Relaxed structures: amorphous Y50Si29Zr21 oxide

A learned potential made each cell by melting and quenching, and DFT then relaxed it at 0 K.

A cell of the glass, with its volume free (O63Si10Y18Zr8), relaxed in r2SCAN+rVV10:
99
Lattice="10.9435 0 0 0 10.9435 0 0 0 10.9435" pbc="T T T"
O 9.485 4.046 0.239
Y 2.307 4.91 0.246
O 4.087 1.22 0.376
O 9.227 1.215 0.441
Y 5.097 8.133 0.429
O 1.328 8.369 0.743
O 0.238 5.983 0.931
Y 10.506 10.258 0.906
Y 7.187 0.368 1.117
O 3.607 6.502 1.107
O 8.489 6.812 1.204
Si 10.564 4.47 1.332
O 0.947 3.582 1.487
O 1.33 0.389 1.63
O 6.518 2.548 1.598
Y 7.606 4.512 1.697
Zr 3.277 10.827 1.693
O 4.061 4.016 1.765
Si 0.619 7.397 1.784
O 5.997 5.903 1.868
O 6.492 8.877 2.053
Si 4.453 5.579 2.168
O 10.36 8.366 2.268
O 5.342 0.263 2.481
O 8.831 10.346 2.467
O 9.743 4.505 2.73
Zr 8.351 8.289 2.692
O 3.825 9.06 2.716
Y 1.111 2.03 3.113
O 1.222 6.796 3.187
Y 5.03 2.332 3.335
O 3.057 1.193 3.543
O 4.106 5.974 3.698
Zr 5.549 9.723 3.848
O 8.263 1.764 4.02
O 6.739 3.967 4.095
O 8.834 6.903 4.183
Y 10.689 5.556 4.382
Y 2.951 7.74 4.387
O 7.581 9.32 4.448
O 0.391 0.631 4.546
O 1.36 3.897 4.603
Y 9.274 10.903 4.685
Si 7.734 2.959 4.914
O 5.774 0.606 4.985
O 4.041 3.619 5.065
O 5.935 7.618 5.256
O 4.006 9.577 5.26
O 9.07 3.774 5.454
Y 5.424 5.408 5.456
O 1.341 8.865 5.478
Y 2.268 0.063 5.661
Si 2.543 3.583 5.677
Zr 7.887 7.826 5.86
O 9.697 8.877 6.092
O 6.878 2.509 6.279
Si 6.558 0.867 6.386
O 3.606 6.921 6.404
O 2.304 2.144 6.45
O 8.023 0.189 6.553
O 10.391 5.606 6.595
O 7.751 5.756 6.569
Si 0.257 8.914 6.682
Si 9.028 4.739 6.754
O 2.418 4.521 7.052
Y 4.881 8.715 7.151
O 0.428 10.513 7.197
O 5.781 0.11 7.635
O 7.119 8.457 7.637
O 5.366 5.242 7.663
O 0.587 7.903 7.877
O 3.254 10.036 8.111
O 8.955 4.13 8.242
Zr 3.572 5.969 8.226
Zr 2.406 2.894 8.5
Si 0.143 0.298 8.669
O 9.614 1.002 8.689
O 4.195 2.003 8.831
Y 7.129 5.674 8.834
Y 0.018 5.818 8.774
Y 7.736 10.313 8.759
O 1.363 1.281 8.959
O 4.278 7.658 9.068
Zr 4.413 0.105 9.467
O 1.006 3.972 9.508
O 1.965 6.433 9.539
O 9.139 6.746 9.525
Y 2.032 8.647 9.572
O 3.691 4.334 9.653
O 0.227 10.049 9.745
O 7.025 1.478 9.88
Zr 8.729 2.507 9.943
O 6.778 7.262 10.279
O 6.041 10.061 10.252
O 7.098 4.147 10.355
Y 5.256 2.991 10.634
Si 8.332 7.544 10.691
O 8.652 9.144 10.75
O 3.497 9.713 10.885

A cell of the glass, with its volume free (O63Si11Y18Zr7), relaxed in r2SCAN+rVV10:
99
Lattice="10.8358 0 0 0 10.8358 0 0 0 10.8358" pbc="T T T"
O 1.713 9.498 0.202
O 5.642 1.943 0.287
Si 6.249 0.439 0.434
Zr 3.649 2.73 0.52
Y 3.842 8.852 0.528
O 1.564 5.583 0.725
O 7.091 8.545 0.802
O 1.614 2.927 0.99
O 7.143 5.701 1.028
Y 0.602 7.631 1.221
O 4.648 4.303 1.258
O 9.506 9.2 1.44
Y 6.641 3.504 1.548
O 9.783 6.055 1.481
O 4.976 7.182 1.514
Si 6.554 7.165 1.491
Y 1.982 0.596 1.756
Zr 0.254 4.268 1.84
O 6.242 0.167 2.028
O 10.396 0.945 1.956
O 2.575 7.723 2.052
O 3.704 1.899 2.343
O 9.006 3.498 2.312
Y 3.452 5.804 2.392
Si 10.263 10.232 2.44
O 3.615 10.154 2.571
O 0.861 9.616 2.742
Y 7.518 9.483 2.886
O 7.153 7.342 3.02
Y 8.445 5.599 3.176
O 0.91 5.896 3.206
O 0.596 3.07 3.616
O 6.419 4.566 3.706
Y 4.867 0.709 3.776
O 9.387 10.297 3.811
O 6.96 2.023 3.953
Y 2.606 8.787 3.968
Y 9.583 1.956 4.206
O 3.262 4.535 4.251
O 4.194 7.255 4.46
O 6.257 9.811 4.555
Si 0.411 6.382 4.669
O 9.606 6.637 4.689
Si 6.962 3.431 4.76
O 2.978 1.662 5.133
O 8.548 3.843 5.081
O 0.983 7.818 5.103
Zr 1.867 3.473 5.16
O 1.24 10.501 5.37
O 3.818 10.12 5.594
O 0.641 5.159 5.706
Y 4.672 5.381 5.736
Zr 5.406 8.446 5.713
Si 2.568 0.331 5.997
Y 10.336 9.357 5.977
O 9.03 0.461 6.067
O 6.153 3.528 6.142
O 0.21 2.398 6.249
O 6.476 6.764 6.162
Y 9.251 5.436 6.621
O 3.075 4 6.945
O 3.913 7.163 7.117
O 10.113 7.308 7.343
Si 8.345 0.57 7.513
O 2.622 0.608 7.582
O 5.783 9.05 7.589
O 6.832 1.115 7.711
Si 10.606 2.64 7.779
O 0.614 9.33 7.966
O 10.469 4.25 8.059
O 9.073 2.003 8.16
Si 3.992 3.715 8.237
O 5.245 4.775 8.218
O 7.791 5.028 8.185
Y 4.777 0.015 8.308
Zr 6.803 3.222 8.347
O 8.594 10.004 8.271
O 4.833 2.345 8.416
Y 6.164 6.922 8.396
Si 3.257 7.65 8.517
Si 0.288 7.826 8.482
O 1.707 6.952 8.647
O 3.14 9.251 8.828
O 0.668 2.061 8.999
Zr 1.482 10.731 9.367
O 7.922 7.468 9.518
O 3.187 3.894 9.61
Y 1.225 4.618 9.647
O 4.244 7.171 9.709
O 10.437 7.723 9.958
O 10.388 10.729 10.104
O 7.637 3.373 10.247
Zr 8.694 9.219 10.201
Y 8.714 5.472 10.307
O 5.355 10.287 10.365
O 2.893 0.902 10.524
Y 9.582 1.833 10.68
O 10.294 3.966 10.748
O 7.822 0.345 10.799

A cell of the glass, with its volume free (O63Si10Y18Zr8), relaxed in r2SCAN+rVV10:
99
Lattice="11.034 0 0 0 11.034 0 0 0 11.034" pbc="T T T"
Y 3.351 10.691 0.012
Y 2.588 3.19 0.07
O 3.38 5.467 0.051
O 7.755 10.53 0.44
O 7.488 2.391 0.543
O 10.124 3.955 0.495
Zr 6.364 9.041 0.595
O 10.955 7.106 0.951
O 5.056 3.727 1.102
Zr 5.692 1.479 1.207
O 3.503 1.467 1.32
Y 3.154 7.111 1.522
O 5.148 10.397 1.489
Y 8.997 1.187 1.57
O 1.167 2.86 1.85
Si 10.801 3.705 1.947
O 5.213 7.733 1.945
O 2.801 9.408 2.495
Si 4.667 4.095 2.668
O 7.274 9.084 2.663
O 6.985 0.852 2.764
O 9.674 2.875 2.832
O 3.333 4.992 2.788
O 0.052 4.988 2.912
O 8.714 6.092 2.9
Y 10.421 7.357 2.986
O 1.699 7.175 3.216
Y 2.593 1.552 3.349
Y 6.858 6.937 3.333
O 4.657 2.641 3.401
O 5.864 4.913 3.442
Si 7.605 10.5 3.445
O 9.189 10.774 3.409
Si 1.962 8.725 3.737
Y 4.799 9.451 3.691
O 0.491 9.334 3.864
Y 9.178 4.473 4.34
O 4.066 0.342 4.411
Y 1.672 5.247 4.413
O 6.702 10.425 4.79
O 0.785 1.148 4.904
O 2.306 3.165 4.931
O 3.037 8.535 4.944
O 5.711 7.794 4.983
O 6.83 3.149 5.124
Si 6.203 4.636 5.115
O 10.771 6.419 5.079
Zr 5.567 1.451 5.201
O 9.055 8.384 5.171
O 7.449 5.653 5.266
Y 10.351 10.559 5.39
O 10.932 3.788 5.594
Si 0.973 2.546 5.692
O 4.846 4.981 5.901
O 9.103 1.226 6.051
Si 10.17 7.572 6.089
Y 4.121 7.092 6.405
O 2.161 5.665 6.565
Y 7.2 8.454 6.561
O 0.189 8.738 6.55
O 4.554 2.226 6.715
O 6.542 0.786 6.871
Si 8.125 0.711 7.183
O 1.366 2.52 7.272
O 9.582 6.767 7.341
O 5.187 9.116 7.294
Y 3.31 3.866 7.387
O 8.406 10.134 7.492
Y 0.086 5.079 7.634
O 10.981 0.093 8.081
O 6.862 6.989 8.122
O 3.123 8.022 8.172
Y 1.152 9.275 8.445
Y 5.77 1.894 8.643
O 10.091 3.414 8.648
O 4.273 5.705 8.55
Si 4.248 9.208 8.583
O 8.101 1.426 8.678
O 3.179 10.416 8.808
O 0.626 6.938 8.932
Zr 0.323 1.759 8.999
O 1.693 4.475 9.201
O 4.153 3.21 9.437
O 6.797 3.822 9.355
Zr 2.545 6.418 9.466
Si 7.474 6.794 9.571
Y 8.992 10.488 9.657
O 8.735 5.737 9.84
O 5.069 9.108 10.005
O 10.687 9.223 10.023
Zr 8.702 3.378 10.103
O 1.825 1.353 10.205
Zr 5.229 4.832 10.15
O 8.149 8.212 10.172
Zr 10.194 7.298 10.286
O 5.239 0.845 10.427
O 9.923 1.373 10.547
O 6.329 6.502 10.714
O 2.536 8.084 10.728

A cell of the glass, with its volume free (O63Si11Y18Zr7), relaxed in r2SCAN+rVV10:
99
Lattice="10.9715 0 0 0 10.9715 0 0 0 10.9715" pbc="T T T"
O 3.264 0.986 0.152
Y 4.028 2.991 0.334
O 9.73 1.021 0.398
O 1.045 10.119 0.416
Y 7.205 1.453 0.534
Zr 10.401 3.099 0.536
O 9.411 9.607 0.59
O 3.44 5.745 0.697
Si 5.003 5.648 0.938
O 6.167 10.263 1.236
O 3.386 8.893 1.286
O 5.826 7.03 1.38
Y 9.868 7.609 1.363
Zr 4.216 10.744 1.517
O 5.331 1.706 1.672
O 1.196 6.901 1.833
Zr 10.938 10.82 1.826
O 5.33 4.39 1.891
O 10.778 4.52 2.023
O 0.375 1.936 2.1
O 8.032 5.689 2.081
Si 7.064 6.921 2.485
O 7.862 8.32 2.505
O 8.492 2.589 2.556
O 2.891 2.805 2.668
O 1.94 0.178 2.785
Si 0.599 5.733 2.789
Si 1.706 1.782 3.048
O 0.012 9.126 3.039
Y 2.326 8.876 3.254
O 9.423 0.182 3.481
Y 5.546 2.833 3.539
O 4.271 10.204 3.471
O 10.293 6.462 3.553
Y 9.044 4.526 3.709
Si 8.56 1.528 3.8
Y 6.468 9.892 3.819
O 7.012 1.1 4.023
O 1.37 5.083 4.027
O 6.386 6.776 3.959
O 1.264 2.005 4.635
O 7.008 4.279 4.701
O 4.55 4.989 4.823
Zr 9.848 9.419 4.827
O 4.213 2.116 5.03
Y 2.809 3.774 4.957
Si 6.015 5.568 5.014
O 2.348 7.4 4.963
O 9.243 2.334 5.069
O 7.999 9.439 5.317
O 2.071 9.867 5.484
O 5.646 10.184 5.762
O 9.235 5.212 5.868
Y 0.464 6.129 5.904
Y 3.855 0.266 5.97
O 9.969 7.822 6.033
Si 2.412 8.446 6.206
Zr 0.143 1.528 6.363
O 10.4 10.604 6.374
O 6.301 6.236 6.475
O 1.681 4.403 6.703
Y 8.208 3.365 6.951
O 3.841 8.682 6.973
Zr 8.325 6.657 7.09
O 1.365 7.856 7.276
Y 6.984 10.213 7.372
O 5.864 3.364 7.491
O 1.754 1.482 7.605
O 10.315 2.842 7.55
O 7.387 1.42 7.752
O 4.851 0.779 7.894
O 10.218 6.348 8.122
O 8.289 8.438 8.072
Y 10.509 8.735 8.088
Si 5.888 1.942 8.305
Y 5.097 5.197 8.377
O 7.716 5.198 8.374
Zr 1.678 3.548 8.539
Si 4.133 8.591 8.591
O 5.643 9.095 8.925
O 3.538 3.668 9.119
O 3.997 7.054 9.095
O 10.514 10.644 9.183
O 2.926 9.385 9.345
O 1.443 5.446 9.354
Si 10.948 6.069 9.549
Y 1.817 0.302 9.712
O 5.861 2.204 9.937
O 7.873 10.782 9.91
O 0.912 2.588 10.226
O 0.164 7.567 10.2
Si 9.432 10.735 10.364
O 10.156 5.058 10.522
O 5.69 5.207 10.47
Y 7.902 5.159 10.574
Y 6.99 8.854 10.734
O 8.323 7.235 10.826
Y 2.407 7.51 10.83
O 8.485 3.136 10.909

A cell of the glass, with its volume free (O63Si10Y18Zr8), relaxed in r2SCAN+rVV10:
99
Lattice="10.8994 0 0 0 10.8994 0 0 0 10.8994" pbc="T T T"
O 7.77 7.682 0.115
O 7.62 2.128 0.222
Y 0.752 5.622 0.246
O 2.209 8.696 0.186
O 5.086 7.873 0.294
O 1.841 3.392 0.384
Y 4.031 4.164 0.513
Y 3.784 0.426 0.773
O 9.249 9.663 0.87
O 10.436 1.344 1.076
O 10.51 7.343 1.102
Si 9.049 8.057 1.083
O 9.698 4.173 1.244
Y 6.345 6.584 1.572
O 5.998 10.744 1.652
Y 8.243 0.602 1.78
Si 2.374 8.837 1.792
O 1.456 10.184 2.014
O 3.865 9.47 2.158
Y 0.75 2.897 2.265
O 3.209 1.908 2.362
O 1.13 5.184 2.401
O 7.152 4.65 2.488
O 4.45 5.18 2.497
O 8.473 7.449 2.531
Si 8.685 4.08 2.557
O 2.13 7.596 2.773
Si 5.379 9.74 2.761
O 8.498 2.506 2.925
O 6.207 8.403 3.037
Y 10.709 6.852 3.402
Zr 2.743 5.623 3.642
O 9.492 4.917 3.725
O 10.189 8.931 3.753
O 8.117 10.635 3.788
O 0.003 1.667 3.984
Si 3.26 2.18 3.968
O 2.241 3.531 4.108
Y 0.679 10.538 4.054
Zr 5.804 4.499 4.18
Zr 8.137 8.69 4.229
O 5.092 10.467 4.203
O 4.693 2.653 4.571
O 2.501 1.041 4.833
O 6.862 6.059 4.821
Y 8.698 1.674 5.021
O 4.222 5.659 5.028
O 1.464 6.514 5.043
O 7.102 3.411 5.353
Si 5.172 9.668 5.613
O 9.134 7.577 5.714
O 4.059 8.421 5.674
Y 8.668 4.991 5.809
O 6.574 8.861 5.762
Y 0.964 2.502 5.875
O 1.213 9.353 5.975
O 10.15 0.177 6.182
O 9.869 3.137 6.169
Zr 2.353 7.686 6.422
O 7.352 0.883 6.537
Y 5.649 6.835 6.478
Y 5.569 2.052 6.709
O 4.785 10.653 6.813
O 2.367 3.767 7.083
O 10.338 5.71 7.126
Si 0.379 10.292 7.051
O 5.141 4.525 7.189
O 7.585 6.232 7.547
O 1.407 0.568 7.555
Si 3.572 4.653 7.706
O 3.232 6.274 7.691
Zr 9.189 7.575 7.732
Y 8.5 0.046 8.084
O 3.847 1.698 8.146
O 10.481 9.33 8.101
O 2.513 8.72 8.233
Zr 3.33 10.728 8.332
O 7.853 8.89 8.476
Si 10.132 5.083 8.597
O 5.36 7.66 8.626
O 6.561 2.54 8.742
O 8.78 4.215 8.869
Y 6.632 4.762 8.957
Y 2.064 2.616 9.194
O 3.688 4.148 9.239
O 10.054 0.922 9.337
O 0.344 4.133 9.299
O 10.1 6.501 9.427
O 6.827 0.127 9.737
Zr 3.565 7.647 9.8
O 4.428 9.928 9.838
Zr 6.333 8.923 9.891
O 2.218 0.582 10.126
Si 6.412 1.69 10.116
Y 9.582 2.72 10.382
O 4.992 2.022 10.848
O 2.819 6.085 10.776
Y 0.282 10.531 10.818
O 5.902 5.145 10.867

A cell of the glass, with its volume free (O63Si11Y18Zr7), relaxed in r2SCAN+rVV10:
99
Lattice="10.8954 0 0 0 10.8954 0 0 0 10.8954" pbc="T T T"
O 7.712 2.998 0.128
Si 2.694 0.998 0.153
O 1.77 10.52 0.344
O 8.09 6.907 0.446
O 4.358 3.432 0.605
Y 5.859 7.477 0.586
O 8.083 9.487 0.681
O 4.157 6.066 0.797
Y 0.687 4.215 0.915
O 6.538 5.087 1.049
O 6.162 0.265 1.15
O 9.813 1.635 1.182
Si 4.982 4.766 1.281
O 3.536 0.967 1.53
O 9.463 4.797 1.455
O 10.282 8.215 1.538
O 1.363 6.224 1.77
O 4.361 8.425 1.95
Y 8.462 2.962 2.28
Y 9.781 10.579 2.268
Si 0.499 7.451 2.448
Y 8.6 6.473 2.618
Y 4.792 10.329 2.706
O 1.437 3.179 2.79
Y 3.58 2.583 2.93
O 4.587 4.658 2.879
Y 3.282 6.774 2.865
O 6.673 7.489 2.858
O 1.656 8.409 3.063
O 6.123 2.482 3.155
O 0.544 0.741 3.394
O 8.2 0.911 3.376
O 10.52 6.692 3.62
O 7.687 4.781 3.773
Si 0.553 2.285 3.881
O 3.459 0.628 4.092
O 9.983 2.94 4.142
Si 6.936 1.459 4.181
O 9.987 9.442 4.177
Si 6.106 7.574 4.365
Zr 6.011 4.324 4.636
O 5.193 8.9 4.603
O 5.955 0.301 4.706
O 5.104 6.328 4.743
Y 1.705 10.071 4.691
O 2.31 5.567 4.985
O 4.249 3.139 5.077
O 1.384 2.386 5.318
O 7.133 2.498 5.431
O 7.288 7.723 5.475
Y 0.465 6.838 5.648
O 2.159 8.177 5.729
Si 9.738 9.67 5.772
Zr 4.251 1.137 6.004
Zr 2.641 3.989 6.129
Zr 6.435 9.706 6.243
O 8.32 10.36 6.168
O 0.105 10.62 6.2
Y 9.066 3.142 6.251
O 9.834 8.194 6.496
O 2.924 10.709 6.528
O 6.58 4.857 6.621
O 9.858 5.201 6.653
Y 3.747 7.086 6.651
O 5.484 0.211 7.342
Y 1.195 1.207 7.399
O 3.313 2.267 7.394
Y 8.203 6.907 7.414
O 5.303 8.454 7.35
O 3.676 5.06 7.475
O 10.119 2.116 7.817
O 1.406 3.669 7.795
O 1.046 6.535 7.83
Si 6.596 4.402 8.198
O 8.108 3.77 8.428
Zr 10.795 4.804 8.445
Y 4.041 9.862 8.619
O 1.702 10.375 8.736
O 5.496 3.405 8.84
O 8.152 8.533 8.799
O 3.159 7.699 8.918
O 6.762 5.772 9.106
Y 3.266 3.66 9.183
Si 1.757 6.977 9.238
O 9.557 6.288 9.321
O 7.361 0.528 9.789
O 3.853 0.926 9.877
Y 9.285 1.697 9.917
O 1.642 5.474 9.963
O 0.803 8.16 9.997
Si 0.919 9.848 10.014
O 10.189 3.825 10.109
O 5.7 9.318 10.243
O 10.259 10.259 10.161
Zr 9.307 8.226 10.296
Zr 8.287 4.955 10.518
Y 5.821 1.973 10.566
O 1.858 2.374 10.702
Si 6.879 10.284 10.846
